Relaxed structures: Cmcm InBr(010) on Fd-3m Si(110)

6 cells of InBr(010) on 6 of Si(110), with [001] along [1-1-1]; the film is strained by +3.6% and −1.4% in the plane and −0.5% along its normal. The learned potential PET-MAD placed the film on the substrate, for up to three pairs of terminations. DFT then relaxed up to 6 Å on each side of the interface, with the rest of the substrate held and the rest of the film rigid, and the same atoms of each slab alone.

The interface (48 Br, 12 H, 48 In and 144 Si atoms), relaxed in r2SCAN+rVV10:
252
Lattice="7.6806 5.431 0 -7.6806 10.862 0 0 0 60.48" pbc="T T F"
H 0.008 2.223 6.697
H -1.909 4.58 6.697
H 1.932 4.58 6.697
H 5.772 4.58 6.697
H -3.832 7.654 6.697
H 0.008 7.654 6.697
H 3.848 7.654 6.697
H -5.749 10.012 6.697
H -1.909 10.011 6.697
H 1.932 10.011 6.697
H -3.832 13.085 6.697
H 0.008 13.085 6.697
Si 0.008 1.355 7.914
Si -1.913 5.451 7.912
Si 1.927 5.451 7.912
Si 5.768 5.451 7.912
Si -3.832 6.786 7.914
Si 0.008 6.786 7.914
Si 3.849 6.786 7.914
Si -5.753 10.882 7.912
Si -1.913 10.882 7.912
Si 1.928 10.882 7.912
Si -3.832 12.217 7.914
Si 0.008 12.217 7.914
Si 0.006 2.723 9.813
Si 3.846 2.723 9.813
Si -1.913 4.077 9.812
Si 1.927 4.077 9.812
Si 5.767 4.077 9.812
Si -3.834 8.154 9.813
Si 0.006 8.154 9.813
Si 3.846 8.154 9.813
Si -5.754 9.508 9.812
Si -1.914 9.508 9.812
Si 1.927 9.508 9.812
Si 0.006 13.585 9.813
Si 0.004 1.359 11.725
Si -1.918 5.435 11.727
Si 1.922 5.435 11.727
Si 5.763 5.435 11.727
Si -3.836 6.79 11.725
Si 0.004 6.79 11.725
Si 3.844 6.79 11.725
Si -5.758 10.866 11.727
Si -1.918 10.866 11.727
Si 1.922 10.866 11.727
Si -3.836 12.221 11.725
Si 0.004 12.221 11.725
Si 0 2.716 13.64
Si 3.84 2.716 13.64
Si -1.92 4.073 13.64
Si 1.92 4.073 13.64
Si 5.76 4.073 13.64
Si -3.84 8.147 13.64
Si 0 8.146 13.64
Si 3.84 8.146 13.64
Si -5.76 9.504 13.64
Si -1.92 9.504 13.64
Si 1.92 9.504 13.64
Si 0 13.578 13.64
Si 0 1.358 15.56
Si -1.92 5.431 15.56
Si 1.92 5.431 15.56
Si 5.76 5.431 15.56
Si -3.84 6.789 15.56
Si 0 6.789 15.56
Si 3.84 6.789 15.56
Si -5.76 10.862 15.56
Si -1.92 10.862 15.56
Si 1.92 10.862 15.56
Si -3.84 12.22 15.56
Si 0 12.22 15.56
Si 0 2.716 17.48
Si 3.84 2.715 17.48
Si -1.92 4.073 17.48
Si 1.92 4.073 17.48
Si 5.76 4.073 17.48
Si -3.84 8.147 17.48
Si 0 8.146 17.48
Si 3.84 8.146 17.48
Si -5.76 9.504 17.48
Si -1.92 9.504 17.48
Si 1.92 9.504 17.48
Si 0 13.578 17.48
Si 0 1.358 19.401
Si -1.92 5.431 19.401
Si 1.92 5.431 19.401
Si 5.76 5.431 19.401
Si -3.84 6.789 19.401
Si 0 6.789 19.401
Si 3.84 6.789 19.401
Si -5.76 10.862 19.401
Si -1.92 10.862 19.401
Si 1.92 10.862 19.401
Si -3.84 12.22 19.401
Si 0 12.22 19.401
Si 0 2.716 21.321
Si 3.84 2.715 21.321
Si -1.92 4.073 21.321
Si 1.92 4.073 21.321
Si 5.76 4.073 21.321
Si -3.84 8.147 21.321
Si 0 8.146 21.321
Si 3.84 8.146 21.321
Si -5.76 9.504 21.321
Si -1.92 9.504 21.321
Si 1.92 9.504 21.321
Si 0 13.578 21.321
Si 0 1.358 23.241
Si -1.92 5.431 23.241
Si 1.92 5.431 23.241
Si 5.76 5.431 23.241
Si -3.84 6.789 23.241
Si 0 6.789 23.241
Si 3.84 6.789 23.241
Si -5.76 10.862 23.241
Si -1.92 10.862 23.241
Si 1.92 10.862 23.241
Si -3.84 12.22 23.241
Si 0 12.22 23.241
Si -0.034 8.186 25.114
Si -5.744 9.472 25.14
Si 1.933 9.467 25.138
Si -0.015 2.704 25.173
Si 3.841 2.726 25.163
Si -1.919 4.08 25.177
Si 1.918 4.077 25.161
Si 5.746 4.089 25.207
Si -3.821 8.119 25.173
Si 3.87 8.123 25.2
Si -1.948 9.543 25.189
Si -0.014 13.583 25.154
Si 1.898 5.5 27.038
Si -0.031 6.839 27
Si 1.926 10.831 27.028
Si -5.741 10.852 27.02
Si 0.004 1.308 27.074
Si -1.894 5.376 27.146
Si -3.826 6.761 27.105
Si -1.962 10.907 27.144
Si 0.017 12.214 27.06
Si -3.887 12.296 27.119
Si 5.759 5.379 27.223
Si 3.855 6.802 27.189
Si 1.807 4.191 28.949
Si 0.124 2.583 29.02
Si -0.004 8.111 28.972
Si -1.983 9.369 28.96
Si -5.749 9.62 29.006
Si 1.862 9.558 29.016
Si 0.133 13.538 28.995
Si 3.639 2.701 29.144
Si -3.965 8.06 29.079
Si 3.858 8.317 29.057
Si -1.931 14.646 29.072
Si -1.741 4.04 29.156
In 0.072 5.811 30.271
In 1.639 11.832 30.316
In -5.752 11.894 30.412
Br -1.935 10.586 30.953
In 5.904 4.571 31.543
In -2.581 7.133 31.533
In 3.467 7.471 31.516
Br 3.267 4.721 32.279
Br 6.236 7.114 32.328
Br -5.482 7.904 32.529
Br 0.962 7.475 32.568
Br 3.837 9.969 32.59
Br -5.499 11.906 33.15
Br -1.235 14.293 33.847
Br -0.204 4.243 34.778
Br -2.5 8.011 34.832
Br 0.748 10.583 34.915
In 2.786 3.476 34.979
Br 3.834 7.055 35.144
In -2.174 10.892 35.115
In -0.814 1.177 35.23
In 1.696 13.422 35.306
In 0.49 7.343 35.519
In 4.345 10.009 35.47
In 1.042 2.472 37.895
In 4.883 5.188 37.895
In -1.518 6.093 37.895
In 2.323 8.808 37.895
In -4.078 9.713 37.895
In -0.238 12.429 37.895
Br 1.689 5.644 38.467
Br 5.529 8.36 38.467
Br -0.871 9.265 38.467
Br 2.969 11.98 38.467
Br -3.431 12.886 38.467
Br 0.409 15.601 38.467
Br 1.05 2.474 40.871
Br 4.89 5.189 40.871
Br -1.51 6.094 40.871
Br 2.33 8.81 40.871
Br -4.07 9.715 40.871
Br -0.23 12.43 40.871
In 1.682 5.647 41.449
In 5.522 8.363 41.449
In -0.878 9.268 41.449
In 2.962 11.983 41.449
In -3.439 12.888 41.449
In 0.402 15.604 41.449
In -0.238 4.282 43.971
In 3.603 6.998 43.971
In -2.798 7.903 43.971
In 1.042 10.619 43.971
In -5.358 11.524 43.971
In -1.518 14.239 43.971
Br 2.969 3.834 44.543
Br 6.81 6.549 44.543
Br 0.409 7.455 44.543
Br 4.249 10.17 44.543
Br -2.151 11.075 44.543
Br 1.689 13.791 44.543
Br -0.23 4.284 46.948
Br 3.61 6.999 46.948
Br -2.79 7.905 46.948
Br 1.05 10.62 46.948
Br -5.351 11.525 46.948
Br -1.51 14.241 46.948
In 2.962 3.837 47.525
In 6.802 6.552 47.525
In 0.402 7.457 47.525
In 4.242 10.173 47.525
In -2.159 11.078 47.525
In 1.682 13.794 47.525
In 1.041 2.47 50.089
In 4.882 5.185 50.089
In -1.519 6.091 50.089
In 2.321 8.806 50.089
In -4.079 9.711 50.089
In -0.239 12.427 50.089
Br 1.699 5.654 50.653
Br 5.539 8.37 50.653
Br -0.861 9.275 50.653
Br 2.979 11.99 50.653
Br -3.421 12.895 50.653
Br 0.419 15.611 50.653
Br 1.059 2.483 53.07
Br 4.899 5.199 53.07
Br -1.501 6.104 53.07
Br 2.339 8.82 53.07
Br -4.062 9.725 53.07
Br -0.221 12.44 53.07
In 1.693 5.647 53.653
In 5.533 8.363 53.653
In -0.867 9.268 53.653
In 2.973 11.983 53.653
In -3.427 12.889 53.653
In 0.413 15.604 53.653

The strained slab of Cmcm InBr(010) alone (48 Br and 48 In atoms), relaxed in r2SCAN+rVV10:
96
Lattice="7.6806 5.431 0 -7.6806 10.862 0 0 0 35.84" pbc="T T F"
In -0.223 4.269 7.029
In 3.618 6.984 7.029
In -2.783 7.889 7.029
In 1.057 10.605 7.029
In -5.343 11.51 7.029
In -1.503 14.226 7.029
Br 2.98 3.82 7.597
Br 6.82 6.535 7.597
Br 0.42 7.441 7.597
Br 4.26 10.156 7.597
Br -2.14 11.061 7.597
Br 1.7 13.777 7.597
Br -0.222 4.274 9.976
Br 3.619 6.99 9.976
Br -2.782 7.895 9.976
Br 1.059 10.61 9.976
Br -5.342 11.516 9.976
Br -1.502 14.231 9.976
In 2.974 3.82 10.558
In 6.814 6.535 10.558
In 0.414 7.441 10.558
In 4.254 10.156 10.558
In -2.147 11.061 10.558
In 1.694 13.777 10.558
In 1.056 2.458 13.103
In 4.896 5.174 13.103
In -1.505 6.079 13.103
In 2.336 8.795 13.103
In -4.065 9.7 13.103
In -0.225 12.415 13.103
Br 1.702 5.63 13.675
Br 5.543 8.346 13.675
Br -0.858 9.251 13.675
Br 2.982 11.967 13.675
Br -3.418 12.872 13.675
Br 0.422 15.587 13.675
Br 1.063 2.46 16.08
Br 4.903 5.175 16.08
Br -1.497 6.081 16.08
Br 2.343 8.796 16.08
Br -4.057 9.701 16.08
Br -0.217 12.417 16.08
In 1.695 5.633 16.657
In 5.535 8.349 16.657
In -0.865 9.254 16.657
In 2.975 11.97 16.657
In -3.426 12.875 16.657
In 0.415 15.59 16.657
In -0.225 4.269 19.18
In 3.616 6.984 19.18
In -2.785 7.889 19.18
In 1.056 10.605 19.18
In -5.345 11.51 19.18
In -1.505 14.226 19.18
Br 2.982 3.82 19.752
Br 6.823 6.536 19.752
Br 0.422 7.441 19.752
Br 4.263 10.156 19.752
Br -2.138 11.062 19.752
Br 1.702 13.777 19.752
Br -0.217 4.27 22.156
Br 3.623 6.986 22.156
Br -2.777 7.891 22.156
Br 1.063 10.606 22.156
Br -5.337 11.512 22.156
Br -1.497 14.227 22.156
In 2.975 3.823 22.734
In 6.815 6.539 22.734
In 0.415 7.444 22.734
In 4.255 10.159 22.734
In -2.145 11.064 22.734
In 1.695 13.78 22.734
In 1.054 2.456 25.298
In 4.895 5.172 25.298
In -1.506 6.077 25.298
In 2.335 8.792 25.298
In -4.066 9.697 25.298
In -0.226 12.413 25.298
Br 1.712 5.64 25.862
Br 5.553 8.356 25.862
Br -0.848 9.261 25.862
Br 2.992 11.976 25.862
Br -3.408 12.882 25.862
Br 0.432 15.597 25.862
Br 1.072 2.47 28.278
Br 4.912 5.185 28.278
Br -1.488 6.09 28.278
Br 2.352 8.806 28.278
Br -4.049 9.711 28.278
Br -0.208 12.427 28.278
In 1.706 5.633 28.861
In 5.546 8.349 28.861
In -0.854 9.254 28.861
In 2.986 11.97 28.861
In -3.414 12.875 28.861
In 0.426 15.59 28.861
